Triclinic Lu2ScCuO6 from first principles

Lu2ScCuO6 was modelled from Lu3CuO6 (P-1; itself a constructed crystal) by replacing 33.3% of the Lu by Sc in an ordered pattern.

We optimised the atoms and lattice with plane-wave HSE06 in VASP, keeping the symmetry. For comparison we relaxed it with r2SCAN (VASP) and the machine-learned potential MACE-MPA-0+D3(BJ).

Computing times, on virtual CPUs of a shared Intel Xeon server
Method | k-points | One run
HSE06 (VASP) | 4×3×2 | 13 min on 16 CPUs
r2SCAN (VASP) | 8×5×4 | 3.8 min on 8 CPUs
MACE-MPA-0+D3(BJ) | n/a | under 1 s on 1 CPU
One run is the wall time to compute the 10-atom cell from scratch, at fixed geometry with those k-points, plus any analysis of its bands, orbitals and charges, which differs between methods. Semilocal runs correct the energies, forces and stresses of HSE06 (VASP) for a coarse k-mesh, and a single run's time leaves them out.

The HSE06 k-mesh is coarse, which can put its gap about 0.1 eV off.

The crystal is triclinic (P-1). Its primitive cell in POSCAR format:
Lu2ScCuO6
1.0
-0.1 0.0057 3.369
5.2583 0.0779 0.0254
0.0566 6.6982 -1.3718
O Cu Sc Lu
6 1 1 2
Direct
0.1144 0.8283 0.2875
0.8856 0.1717 0.7125
0.1625 0.3074 0.4044
0.8375 0.6926 0.5956
0.471 0.7507 0.9673
0.529 0.2493 0.0327
0 0 0.5
0 0 0
0.3943 0.4634 0.7343
0.6057 0.5366 0.2657

Lu has 7 O at 2.19 to 2.39 Å; Sc has 6 O at 2.11 to 2.16 Å; Cu has 4 O at 1.84 Å.

Property | HSE06 | r2SCAN | MACE-MPA-0+D3(BJ)
Band gap (eV) | 2.07 | 0.81 | n/a
Formation energy (eV/atom) | −2.895 | −3.076 | −3.055
Volume per atom (Å³) | 11.87 | 11.83 | 11.74
Bulk modulus (GPa) | n/a | n/a | 173
Harmonic-mean electron mass (m_e) | n/a | 1.576 | n/a

In HSE06 the gap is indirect; the valence edge is mainly O p.

At 0 K, MACE-MPA-0+D3(BJ) finds no imaginary vibration in a supercell of 40 atoms. Its HSE06 energy of mixing from Lu3CuO6 and Sc3CuO6 in the P-1 structure is −8 meV/atom.